Relaxed structures from a DFT study of these cases:
- Mo(CO)6 adsorbed on amorphous SiO2 with 4.1 Si-CH3 per nm²
- the reaction Mo(CO)6 → Mo(CO)5* + CO on amorphous SiO2 with 4.1 Si-CH3 per nm²
- the reaction Mo(CO)6 → MoC6O6(CH3)* (in which the surface's Si-C bond parts, with what it took from the surface in brackets) on amorphous SiO2 with 4.1 Si-CH3 per nm²

They can include metastable forms and reference structures, such as a clean host or a free molecule. Learned potentials proposed many of the starting structures, and made any amorphous part.

A slab (C12H24MoO60Si29), relaxed in r2SCAN+rVV10 with the first 34 atoms held:
126
Lattice="12.0481 0 0 -0.1842 12.0409 0 0 0 32.5" pbc="T T F"
H 6.495 8.504 6
H 1.397 2.37 6.221
H 5.891 4.253 6.189
H 11.44 11.547 6.236
O 0.269 11.59 6.618
O 0.771 2.226 6.933
O 8.161 3.645 7.092
H 10.634 4.226 7.212
Si 6.606 3.958 7.436
Si 6.571 8.685 7.449
Si 0.771 0.764 7.654
O 7.192 10.182 7.744
H 2.94 4.14 7.884
Si 9.444 3.98 8.027
O 5.941 2.668 8.148
O 7.549 7.546 8.092
O 5.076 8.57 8.086
O 2.237 0.405 8.21
O 6.488 5.182 8.481
O 9.145 0.083 8.704
O 11.695 0.874 8.784
O 9.067 5.368 8.81
O 3.884 10.753 8.875
O 9.703 2.679 8.951
Si 7.654 6.183 8.968
Si 7.948 10.878 9
Si 3.326 0.06 9.346
Si 10.2 1.178 9.301
Si 4.285 9.267 9.312
O 8.806 9.659 9.647
O 2.968 8.441 9.835
O 6.863 11.426 10.101
O 5.329 9.28 10.562
O 2.308 11.819 10.685
Si 2.996 4.307 9.335
O 2.992 5.901 9.478
O 4.469 1.164 9.658
Si 5.355 2.518 9.666
O 4.365 3.744 9.985
O 1.777 3.635 10.171
O 7.334 6.452 10.528
Si 2.851 7.031 10.594
O 6.512 2.622 10.813
O 10.334 1.088 10.9
Si 9.222 9.486 11.204
O 1.423 6.817 11.338
O 10.701 10.048 11.443
O 11.708 3.276 11.582
O 4.148 7.03 11.583
Si 1.279 3.343 11.688
O 9.046 7.974 11.715
Si 7.104 11.457 11.711
O 9.015 3.145 11.815
Si 10.439 2.338 11.929
Si 4.987 8.395 11.916
Si 7.571 2.408 12.022
Si 7.71 7.085 11.964
Si 2.023 0.322 12.129
O 7.927 0.841 12.062
O 8.199 10.354 12.093
O 1.97 1.955 12.208
O 0.336 11.86 12.357
O 6.428 7.956 12.512
O 1.655 4.597 12.684
O 5.882 11.232 12.747
Si 1.171 6.159 12.807
Si 11.457 10.612 12.752
O 3.986 9.249 12.856
O 8.072 5.991 13.075
O 0.337 9.366 13.2
O 2.789 11.66 13.244
O 10.729 1.774 13.402
O 11.721 6.21 13.44
O 7.053 2.722 13.534
O 1.955 7.205 13.797
Si 3.385 10.308 13.928
O 10.414 11.197 13.867
H 10.4 4.317 14.165
H 8.926 3.443 14.293
Si 1.165 8.552 14.329
Si 5.994 11.196 14.408
Si 10.316 0.657 14.499
Si 8.574 5.84 14.63
H 7.088 9.071 14.699
H 8.307 10.333 14.69
O 8.755 0.965 14.847
C 9.484 4.239 14.751
O 6.207 0.677 14.938
Si 7.35 1.812 14.891
O 2.275 9.581 14.864
Si 11.331 6.646 15.005
O 9.737 6.951 15.009
C 7.308 10.084 15.038
O 4.556 10.682 14.951
O 3.313 2.118 15.135
H 6.293 5.447 15.444
O 0.065 8.04 15.392
H 6.759 7.136 15.623
H 0.359 0.771 15.744
C 7.114 6.108 15.727
H 9.753 3.962 15.768
H -0.029 4.385 15.815
C 11.348 0.852 16.005
H 7.294 10.094 16.13
C 3.295 1.745 16.212
C -0.073 5.398 16.214
C 7.128 2.76 16.449
H 11.185 1.826 16.468
H 6.127 3.198 16.456
H 0.94 5.697 16.493
H 7.843 3.551 16.645
H 11.126 0.079 16.743
H 7.346 5.943 16.78
H 11.382 5.376 17.131
H 7.177 2.042 17.272
O 1.292 10.594 17.583
C 1.927 11.524 17.758
O 5.735 11.497 17.891
C 4.957 0.064 17.97
Mo 3.23 1.16 18.193
C 1.513 2.248 18.448
O 0.561 2.86 18.609
C 4.322 2.811 18.719
O 4.918 3.733 19.037
C 3.157 0.623 20.167
O 3.107 0.329 21.27

A slab (C12H24MoO60Si29), relaxed in r2SCAN+rVV10 with the first 34 atoms held:
126
Lattice="12.0481 0 0 -0.1842 12.0409 0 0 0 32.5" pbc="T T F"
H 6.495 8.504 6
H 1.397 2.37 6.221
H 5.891 4.253 6.189
H 11.44 11.547 6.236
O 0.269 11.59 6.618
O 0.771 2.226 6.933
O 8.161 3.645 7.092
H 10.634 4.226 7.212
Si 6.606 3.958 7.436
Si 6.571 8.685 7.449
Si 0.771 0.764 7.654
O 7.192 10.182 7.744
H 2.94 4.14 7.884
Si 9.444 3.98 8.027
O 5.941 2.668 8.148
O 7.549 7.546 8.092
O 5.076 8.57 8.086
O 2.237 0.405 8.21
O 6.488 5.182 8.481
O 9.145 0.083 8.704
O 11.695 0.874 8.784
O 9.067 5.368 8.81
O 3.884 10.753 8.875
O 9.703 2.679 8.951
Si 7.654 6.183 8.968
Si 7.948 10.878 9
Si 3.326 0.06 9.346
Si 10.2 1.178 9.301
Si 4.285 9.267 9.312
O 8.806 9.659 9.647
O 2.968 8.441 9.835
O 6.863 11.426 10.101
O 5.329 9.28 10.562
O 2.308 11.819 10.685
Si 2.997 4.307 9.335
O 2.992 5.901 9.478
O 4.469 1.164 9.659
Si 5.355 2.518 9.666
O 4.365 3.744 9.985
O 1.777 3.635 10.171
O 7.334 6.452 10.528
Si 2.85 7.031 10.594
O 6.512 2.622 10.813
O 10.334 1.088 10.9
Si 9.222 9.485 11.204
O 1.422 6.817 11.337
O 10.7 10.049 11.443
O 11.707 3.277 11.581
O 4.147 7.03 11.583
Si 1.279 3.343 11.687
O 9.046 7.974 11.715
Si 7.104 11.457 11.711
O 9.015 3.145 11.816
Si 10.439 2.338 11.928
Si 4.987 8.395 11.915
Si 7.571 2.407 12.023
Si 7.71 7.084 11.964
Si 2.023 0.322 12.129
O 7.927 0.84 12.062
O 8.199 10.353 12.093
O 1.97 1.955 12.208
O 0.336 11.86 12.357
O 6.428 7.955 12.511
O 1.654 4.597 12.683
O 5.882 11.232 12.747
Si 1.17 6.159 12.806
Si 11.457 10.612 12.752
O 3.985 9.25 12.856
O 8.072 5.991 13.075
O 0.336 9.366 13.2
O 2.789 11.66 13.244
O 10.73 1.775 13.402
O 11.72 6.21 13.439
O 7.052 2.722 13.534
O 1.954 7.206 13.796
Si 3.385 10.308 13.928
O 10.414 11.198 13.867
H 10.399 4.317 14.167
H 8.925 3.444 14.294
Si 1.165 8.552 14.329
Si 5.995 11.194 14.408
Si 10.317 0.658 14.499
Si 8.573 5.841 14.63
H 7.097 9.071 14.68
H 8.309 10.339 14.703
O 8.757 0.967 14.849
C 9.482 4.24 14.753
O 6.21 0.675 14.938
Si 7.351 1.811 14.891
O 2.275 9.582 14.863
Si 11.33 6.647 15.004
O 9.737 6.951 15.009
C 7.308 10.08 15.036
O 4.557 10.681 14.951
O 3.315 2.129 15.138
H 6.294 5.444 15.446
O 0.065 8.04 15.391
H 6.754 7.136 15.615
H 0.362 0.763 15.744
C 7.112 6.11 15.726
H 9.75 3.962 15.771
H -0.031 4.385 15.815
C 11.352 0.852 16.004
H 7.281 10.075 16.127
C 3.289 1.749 16.212
C -0.072 5.398 16.213
C 7.124 2.761 16.448
H 11.195 1.83 16.463
H 6.12 3.188 16.456
H 0.942 5.697 16.487
H 7.831 3.561 16.639
H 11.124 0.084 16.745
H 7.344 5.952 16.78
H 11.387 5.379 17.132
H 7.185 2.047 17.273
O 1.293 10.584 17.585
C 1.927 11.515 17.76
O 5.741 11.506 17.879
C 4.958 0.067 17.959
Mo 3.228 1.154 18.191
C 1.508 2.236 18.46
O 0.557 2.847 18.629
C 4.316 2.81 18.712
O 4.912 3.734 19.024
C 3.183 0.613 20.164
O 3.164 0.316 21.267

A slab (C12H24MoO60Si29), relaxed in r2SCAN+rVV10 with the first 34 atoms held:
126
Lattice="12.0481 0 0 -0.1842 12.0409 0 0 0 32.5" pbc="T T F"
H 6.495 8.504 6
H 1.397 2.37 6.221
H 5.891 4.253 6.189
H 11.44 11.547 6.236
O 0.269 11.59 6.618
O 0.771 2.226 6.933
O 8.161 3.645 7.092
H 10.634 4.226 7.212
Si 6.606 3.958 7.436
Si 6.571 8.685 7.449
Si 0.771 0.764 7.654
O 7.192 10.182 7.744
H 2.94 4.14 7.884
Si 9.444 3.98 8.027
O 5.941 2.668 8.148
O 7.549 7.546 8.092
O 5.076 8.57 8.086
O 2.237 0.405 8.21
O 6.488 5.182 8.481
O 9.145 0.083 8.704
O 11.695 0.874 8.784
O 9.067 5.368 8.81
O 3.884 10.753 8.875
O 9.703 2.679 8.951
Si 7.654 6.183 8.968
Si 7.948 10.878 9
Si 3.326 0.06 9.346
Si 10.2 1.178 9.301
Si 4.285 9.267 9.312
O 8.806 9.659 9.647
O 2.968 8.441 9.835
O 6.863 11.426 10.101
O 5.329 9.28 10.562
O 2.308 11.819 10.685
Si 2.998 4.306 9.334
O 3.001 5.901 9.473
O 4.47 1.163 9.659
Si 5.356 2.517 9.667
O 4.363 3.741 9.987
O 1.774 3.638 10.167
O 7.342 6.45 10.534
Si 2.853 7.029 10.589
O 6.512 2.622 10.816
O 10.336 1.088 10.901
Si 9.223 9.486 11.203
O 1.42 6.81 11.323
O 10.699 10.06 11.432
O 11.707 3.276 11.587
O 4.146 7.029 11.583
Si 1.278 3.346 11.684
O 9.048 7.976 11.72
Si 7.103 11.454 11.711
O 9.015 3.141 11.82
Si 10.439 2.334 11.934
Si 4.982 8.397 11.915
Si 7.57 2.406 12.028
Si 7.709 7.088 11.972
Si 2.027 0.327 12.128
O 7.921 0.838 12.065
O 8.201 10.353 12.093
O 1.972 1.96 12.207
O 0.346 11.854 12.367
O 6.424 7.96 12.512
O 1.662 4.599 12.678
Si 11.45 10.614 12.748
O 5.883 11.217 12.745
Si 1.178 6.16 12.796
O 3.967 9.259 12.835
O 8.067 6.01 13.101
O 0.31 9.351 13.19
O 2.81 11.685 13.24
O 10.732 1.769 13.406
O 11.733 6.207 13.441
O 7.054 2.722 13.539
O 1.961 7.219 13.773
Si 3.386 10.321 13.913
O 10.407 11.195 13.862
H 10.416 4.3 14.157
H 8.926 3.447 14.288
Si 1.164 8.556 14.308
Si 5.996 11.188 14.406
Si 10.316 0.653 14.507
Si 8.602 5.841 14.643
C 9.5 4.234 14.744
H 7.066 9.057 14.729
H 8.304 10.301 14.664
O 8.754 0.963 14.849
O 2.257 9.607 14.838
O 6.205 0.669 14.925
Si 7.346 1.805 14.896
O 4.562 10.656 14.944
Si 11.358 6.64 15.009
O 9.769 6.95 15.017
C 7.31 10.075 15.039
O 0.098 8.032 15.4
H 6.324 5.523 15.538
O 4.332 7.524 15.594
H 0.354 0.705 15.783
H 9.764 3.95 15.761
H -0.067 4.368 15.849
C 7.2 6.113 15.808
H 6.916 7.166 15.78
C 11.342 0.82 16.02
H 7.327 10.111 16.13
C -0.032 5.394 16.21
H 1.013 5.645 16.405
H 11.202 1.796 16.49
C 7.124 2.74 16.461
H 6.133 3.198 16.47
C 4.132 7.963 16.628
H 7.86 3.508 16.673
H 11.085 0.051 16.751
H 7.482 5.876 16.836
H 11.492 5.443 17.167
H 7.147 2.005 17.27
O 1.229 10.347 17.666
C 2.155 9.745 17.946
O 5.607 11.266 17.96
C 4.976 10.334 18.147
Mo 3.819 8.675 18.532
C 2.614 7.065 18.927
C 5.469 7.618 19.134
O 1.929 6.179 19.153
O 6.385 7.022 19.467
C 3.543 9.32 20.458
O 3.391 9.662 21.537

A slab (C12H24MoO60Si29), relaxed in r2SCAN+rVV10 with the first 34 atoms held:
126
Lattice="12.0481 0 0 -0.1842 12.0409 0 0 0 32.5" pbc="T T F"
H 6.495 8.504 6
H 1.397 2.37 6.221
H 5.891 4.253 6.189
H 11.44 11.547 6.236
O 0.269 11.59 6.618
O 0.771 2.226 6.933
O 8.161 3.645 7.092
H 10.634 4.226 7.212
Si 6.606 3.958 7.436
Si 6.571 8.685 7.449
Si 0.771 0.764 7.654
O 7.192 10.182 7.744
H 2.94 4.14 7.884
Si 9.444 3.98 8.027
O 5.941 2.668 8.148
O 7.549 7.546 8.092
O 5.076 8.57 8.086
O 2.237 0.405 8.21
O 6.488 5.182 8.481
O 9.145 0.083 8.704
O 11.695 0.874 8.784
O 9.067 5.368 8.81
O 3.884 10.753 8.875
O 9.703 2.679 8.951
Si 7.654 6.183 8.968
Si 7.948 10.878 9
Si 3.326 0.06 9.346
Si 10.2 1.178 9.301
Si 4.285 9.267 9.312
O 8.806 9.659 9.647
O 2.968 8.441 9.835
O 6.863 11.426 10.101
O 5.329 9.28 10.562
O 2.308 11.819 10.685
Si 2.993 4.306 9.337
O 2.988 5.9 9.486
O 4.47 1.164 9.658
Si 5.355 2.519 9.667
O 4.363 3.744 9.986
O 1.774 3.634 10.174
O 7.332 6.455 10.533
Si 2.849 7.032 10.6
O 6.516 2.629 10.811
O 10.337 1.086 10.901
Si 9.239 9.485 11.199
O 1.428 6.818 11.355
O 10.722 10.037 11.425
O 11.712 3.272 11.601
O 4.152 7.032 11.585
Si 1.284 3.342 11.694
O 9.042 7.974 11.722
Si 7.108 11.443 11.711
O 9.02 3.136 11.828
Si 10.445 2.326 11.943
Si 4.968 8.414 11.916
Si 7.572 2.401 12.023
Si 7.689 7.112 11.962
Si 2.039 0.323 12.135
O 7.913 0.834 12.061
O 8.227 10.362 12.085
O 1.98 1.957 12.213
O 0.357 11.846 12.368
O 6.415 7.984 12.514
O 1.674 4.596 12.687
Si 11.473 10.595 12.745
O 5.898 11.172 12.744
Si 1.187 6.157 12.826
O 3.943 9.253 12.838
O 7.999 6.021 13.106
O 0.342 9.336 13.177
O 2.828 11.689 13.244
O 10.735 1.759 13.414
O 7.052 2.716 13.533
O 11.742 6.186 13.47
O 1.968 7.206 13.815
O 10.421 11.176 13.85
Si 3.386 10.321 13.932
H 10.396 4.297 14.207
H 5.255 6.453 14.218
H 8.891 3.462 14.296
H 5.803 4.788 14.294
Si 1.174 8.558 14.334
Si 6.013 11.15 14.41
Si 10.318 0.628 14.505
Si 8.617 5.858 14.597
H 8.298 10.189 14.564
O 8.752 0.941 14.825
C 9.46 4.244 14.764
O 6.204 0.643 14.896
Si 7.343 1.778 14.884
C 5.337 5.585 14.884
O 9.737 6.984 14.947
O 2.252 9.623 14.853
O 4.583 10.618 14.945
Si 11.334 6.665 15.019
H 7.034 9.032 14.99
C 7.344 10.077 15.072
H 4.332 5.297 15.181
O 0.057 8.061 15.385
H 0.338 0.674 15.811
H 9.686 3.98 15.794
O 7.46 6.11 15.762
H -0.063 4.425 15.908
C 11.322 0.789 16.031
C 6.171 5.98 16.056
H 7.483 10.296 16.132
C 11.891 5.441 16.288
C 7.105 2.727 16.432
H 11.175 1.761 16.505
H 6.066 3.059 16.462
H 7.746 3.587 16.589
H 0.822 5.764 16.647
H 11.05 0.018 16.754
O 2.772 7.544 16.913
H 11.221 5.425 17.151
H 7.243 2.042 17.272
C 3.763 7.134 17.321
O 3.881 3.555 18.001
C 4.484 4.53 18.022
Mo 5.479 6.313 18.053
C 6.416 8.137 18.165
O 6.94 9.147 18.285
C 7.241 5.462 18.655
O 8.257 5.003 18.917
C 4.837 6.577 19.993
O 4.486 6.719 21.073

A slab (C12H24MoO60Si29), relaxed in r2SCAN+rVV10 with the first 34 atoms held:
126
Lattice="12.0481 0 0 -0.1842 12.0409 0 0 0 32.5" pbc="T T F"
H 6.495 8.504 6
H 1.397 2.37 6.221
H 5.891 4.253 6.189
H 11.44 11.547 6.236
O 0.269 11.59 6.618
O 0.771 2.226 6.933
O 8.161 3.645 7.092
H 10.634 4.226 7.212
Si 6.606 3.958 7.436
Si 6.571 8.685 7.449
Si 0.771 0.764 7.654
O 7.192 10.182 7.744
H 2.94 4.14 7.884
Si 9.444 3.98 8.027
O 5.941 2.668 8.148
O 7.549 7.546 8.092
O 5.076 8.57 8.086
O 2.237 0.405 8.21
O 6.488 5.182 8.481
O 9.145 0.083 8.704
O 11.695 0.874 8.784
O 9.067 5.368 8.81
O 3.884 10.753 8.875
O 9.703 2.679 8.951
Si 7.654 6.183 8.968
Si 7.948 10.878 9
Si 3.326 0.06 9.346
Si 10.2 1.178 9.301
Si 4.285 9.267 9.312
O 8.806 9.659 9.647
O 2.968 8.441 9.835
O 6.863 11.426 10.101
O 5.329 9.28 10.562
O 2.308 11.819 10.685
Si 2.987 4.302 9.339
O 2.946 5.894 9.511
O 4.468 1.168 9.662
Si 5.357 2.523 9.671
O 4.363 3.75 9.983
O 1.772 3.601 10.162
O 7.315 6.461 10.521
Si 2.827 7.04 10.614
O 6.512 2.635 10.827
O 10.355 1.092 10.9
Si 9.232 9.478 11.2
O 1.406 6.846 11.385
O 10.724 10.019 11.413
O 11.725 3.274 11.63
O 4.133 7.038 11.594
Si 1.296 3.341 11.691
O 9.034 7.968 11.713
Si 7.119 11.456 11.708
O 9.037 3.142 11.828
Si 4.972 8.406 11.917
O 7.945 0.841 12.031
Si 10.455 2.323 11.951
Si 7.589 2.406 12.023
Si 7.686 7.094 11.956
Si 2.042 0.326 12.132
O 8.224 10.361 12.091
O 1.995 1.959 12.223
O 0.36 11.845 12.356
O 6.415 7.974 12.514
O 1.714 4.61 12.654
Si 11.497 10.573 12.716
O 3.966 9.27 12.843
O 5.907 11.233 12.752
Si 1.202 6.154 12.851
O 8.012 5.984 13.062
O 0.393 9.326 13.131
O 2.825 11.698 13.251
O 10.734 1.727 13.414
O 7.105 2.688 13.553
O 11.791 6.129 13.578
O 4.699 4.271 13.764
O 1.996 7.206 13.828
O 10.455 11.127 13.842
Si 3.399 10.332 13.931
H 8.877 3.56 14.257
H 10.418 4.333 14.315
Si 1.199 8.566 14.314
Si 6.016 11.19 14.414
Si 10.343 0.578 14.486
Si 8.563 5.923 14.604
H 7.088 9.064 14.689
H 8.327 10.304 14.703
O 8.771 0.85 14.794
C 4.311 4.111 14.823
C 9.439 4.307 14.793
Si 7.415 1.757 14.892
O 9.703 7.09 14.853
O 2.271 9.625 14.857
O 4.585 10.659 14.946
O 6.225 0.672 14.95
O 0.793 3.106 14.952
Si 11.275 6.736 15.047
C 7.322 10.069 15.041
O 0.072 8.102 15.37
C 1.717 3.436 15.539
H 6.316 5.59 15.576
H 6.815 7.272 15.669
H 9.564 4.001 15.828
C 7.166 6.245 15.772
H 0.319 0.538 15.876
C 11.3 0.687 16.052
H 7.3 10.064 16.134
H 7.149 3.742 16.379
H 11.491 4.626 16.431
H 11.163 1.649 16.549
C 7.37 2.685 16.484
C 11.579 5.699 16.552
C 3.075 5.955 16.637
Mo 3.351 3.923 16.654
O 2.988 7.091 16.715
H 10.781 11.941 16.731
H 7.477 6.107 16.811
C 3.743 1.907 16.851
O 3.929 0.799 17.036
H 8.319 2.59 17.013
H 0.518 5.928 16.95
H 6.601 2.232 17.111
H 10.855 6.014 17.31
C 4.933 4.334 17.905
C 2.13 3.802 18.281
O 5.75 4.579 18.664
O 1.393 3.737 19.153

A slab (C12H24MoO60Si29), relaxed in r2SCAN+rVV10 with the first 34 atoms held:
126
Lattice="12.0481 0 0 -0.1842 12.0409 0 0 0 32.5" pbc="T T F"
H 6.495 8.504 6
H 1.397 2.37 6.221
H 5.891 4.253 6.189
H 11.44 11.547 6.236
O 0.269 11.59 6.618
O 0.771 2.226 6.933
O 8.161 3.645 7.092
H 10.634 4.226 7.212
Si 6.606 3.958 7.436
Si 6.571 8.685 7.449
Si 0.771 0.764 7.654
O 7.192 10.182 7.744
H 2.94 4.14 7.884
Si 9.444 3.98 8.027
O 5.941 2.668 8.148
O 7.549 7.546 8.092
O 5.076 8.57 8.086
O 2.237 0.405 8.21
O 6.488 5.182 8.481
O 9.145 0.083 8.704
O 11.695 0.874 8.784
O 9.067 5.368 8.81
O 3.884 10.753 8.875
O 9.703 2.679 8.951
Si 7.654 6.183 8.968
Si 7.948 10.878 9
Si 3.326 0.06 9.346
Si 10.2 1.178 9.301
Si 4.285 9.267 9.312
O 8.806 9.659 9.647
O 2.968 8.441 9.835
O 6.863 11.426 10.101
O 5.329 9.28 10.562
O 2.308 11.819 10.685
Si 2.993 4.305 9.336
O 2.981 5.899 9.482
O 4.468 1.165 9.658
Si 5.354 2.519 9.665
O 4.364 3.745 9.984
O 1.775 3.629 10.172
O 7.335 6.456 10.526
Si 2.846 7.031 10.597
O 6.516 2.622 10.804
O 10.336 1.094 10.903
Si 9.234 9.5 11.201
O 1.417 6.819 11.344
O 10.708 10.072 11.441
O 11.711 3.272 11.593
O 4.149 7.025 11.579
Si 1.282 3.339 11.691
O 9.06 7.985 11.704
Si 7.106 11.454 11.711
O 9.011 3.145 11.831
Si 10.437 2.338 11.942
Si 7.721 7.103 11.949
Si 4.987 8.392 11.913
Si 7.566 2.402 12.022
Si 2.038 0.322 12.135
O 7.928 0.837 12.056
O 8.204 10.353 12.093
O 1.985 1.958 12.214
O 0.351 11.866 12.377
O 6.433 7.951 12.51
O 1.661 4.598 12.683
O 5.889 11.215 12.746
Si 1.169 6.156 12.813
O 3.976 9.24 12.846
Si 11.453 10.629 12.763
O 8.129 6.004 13.046
O 0.316 9.368 13.209
O 2.818 11.666 13.242
O 10.721 1.791 13.423
O 7.019 2.712 13.52
O 11.724 6.187 13.471
O 1.952 7.211 13.794
Si 3.396 10.306 13.928
O 10.4 11.218 13.864
H 8.798 3.509 14.293
Si 1.166 8.562 14.327
H 10.342 4.26 14.37
Si 6.007 11.18 14.409
Si 10.295 0.671 14.52
Si 8.611 5.887 14.588
H 7.126 9.062 14.75
H 8.333 10.339 14.724
O 8.73 0.99 14.844
C 9.359 4.243 14.843
O 6.195 0.66 14.933
Si 7.312 1.819 14.896
O 2.275 9.59 14.857
O 4.584 10.626 14.946
Si 11.352 6.652 15.032
O 9.749 6.969 15.014
C 7.33 10.089 15.058
O 7.191 6.219 15.38
O 0.082 8.044 15.401
H 4.807 6.337 15.456
H 0.313 0.735 15.83
H 5.169 8.03 15.793
H 9.476 3.952 15.883
C 11.295 0.826 16.049
H 7.301 10.129 16.149
H 6.965 3.889 16.226
H 11.684 4.412 16.151
H 1.036 5.485 16.2
C 5.222 7.013 16.208
C -0.055 5.446 16.27
C 7.077 2.825 16.422
H 11.128 1.786 16.542
C 6.667 6.731 16.483
H 11.034 0.035 16.755
H 6.165 2.477 16.91
H 7.9 2.694 17.124
H 4.62 7.016 17.114
H 11.73 5.772 17.277
O 9.827 9.1 17.285
C 9.031 8.358 17.638
O 9.541 4.59 18.265
C 8.837 5.5 18.259
Mo 7.587 7.097 18.388
C 6.335 8.711 18.598
O 5.644 9.616 18.719
C 6.138 5.877 19.164
O 5.32 5.196 19.585
C 8.304 7.425 20.284
O 8.689 7.599 21.348

A slab (C6H24O54Si29), relaxed in r2SCAN+rVV10 with the first 34 atoms held:
113
Lattice="12.0481 0 0 -0.1842 12.0409 0 0 0 32.5" pbc="T T F"
H 6.495 8.504 6
H 1.397 2.37 6.221
H 5.891 4.253 6.189
H 11.44 11.547 6.236
O 0.269 11.59 6.618
O 0.771 2.226 6.933
O 8.161 3.645 7.092
H 10.634 4.226 7.212
Si 6.606 3.958 7.436
Si 6.571 8.685 7.449
Si 0.771 0.764 7.654
O 7.192 10.182 7.744
H 2.94 4.14 7.884
Si 9.444 3.98 8.027
O 5.941 2.668 8.148
O 7.549 7.546 8.092
O 5.076 8.57 8.086
O 2.237 0.405 8.21
O 6.488 5.182 8.481
O 9.145 0.083 8.704
O 11.695 0.874 8.784
O 9.067 5.368 8.81
O 3.884 10.753 8.875
O 9.703 2.679 8.951
Si 7.654 6.183 8.968
Si 7.948 10.878 9
Si 3.326 0.06 9.346
Si 10.2 1.178 9.301
Si 4.285 9.267 9.312
O 8.806 9.659 9.647
O 2.968 8.441 9.835
O 6.863 11.426 10.101
O 5.329 9.28 10.562
O 2.308 11.819 10.685
Si 2.996 4.306 9.335
O 2.988 5.9 9.479
O 4.468 1.165 9.659
Si 5.355 2.518 9.666
O 4.365 3.745 9.985
O 1.779 3.63 10.171
O 7.332 6.455 10.528
Si 2.85 7.031 10.594
O 6.513 2.622 10.813
O 10.333 1.086 10.901
Si 9.224 9.486 11.203
O 1.422 6.817 11.339
O 10.704 10.049 11.438
O 11.709 3.271 11.583
O 4.148 7.028 11.581
Si 1.28 3.34 11.688
O 9.045 7.975 11.716
Si 7.105 11.454 11.711
O 9.016 3.141 11.82
Si 10.44 2.334 11.933
Si 4.982 8.397 11.916
Si 7.571 2.406 12.025
Si 7.706 7.088 11.963
Si 2.028 0.32 12.131
O 7.923 0.839 12.065
O 8.205 10.356 12.093
O 1.976 1.955 12.215
O 0.34 11.859 12.357
O 6.425 7.959 12.513
O 1.654 4.596 12.683
Si 11.458 10.612 12.749
O 5.885 11.218 12.744
Si 1.17 6.158 12.807
O 3.97 9.248 12.847
O 8.066 5.992 13.073
O 0.335 9.362 13.193
O 2.797 11.664 13.247
O 10.734 1.773 13.407
O 11.72 6.207 13.441
O 7.051 2.722 13.535
O 1.953 7.204 13.798
Si 3.385 10.307 13.931
O 10.414 11.196 13.863
H 10.397 4.316 14.175
H 8.915 3.452 14.287
Si 1.164 8.553 14.324
Si 5.997 11.187 14.405
Si 10.318 0.655 14.504
Si 8.57 5.845 14.626
H 7.103 9.069 14.723
H 8.317 10.336 14.693
O 8.757 0.969 14.848
C 9.475 4.242 14.753
O 6.209 0.668 14.928
Si 7.346 1.807 14.891
O 2.269 9.584 14.864
O 4.568 10.654 14.945
Si 11.325 6.652 15.001
O 9.732 6.959 15.001
C 7.32 10.089 15.044
O 0.062 8.044 15.387
H 6.299 5.435 15.461
H 6.742 7.134 15.606
C 7.111 6.113 15.726
H 0.355 0.722 15.781
H 9.732 3.958 15.771
H -0.061 4.393 15.842
C 11.342 0.824 16.019
H 7.308 10.113 16.137
C 11.956 5.411 16.225
H 11.192 1.796 16.494
C 7.119 2.746 16.455
H 6.094 3.121 16.496
H 0.924 5.701 16.499
H 7.795 3.576 16.625
H 11.09 0.049 16.745
H 7.353 5.971 16.78
H 11.36 5.416 17.14
H 7.235 2.033 17.275
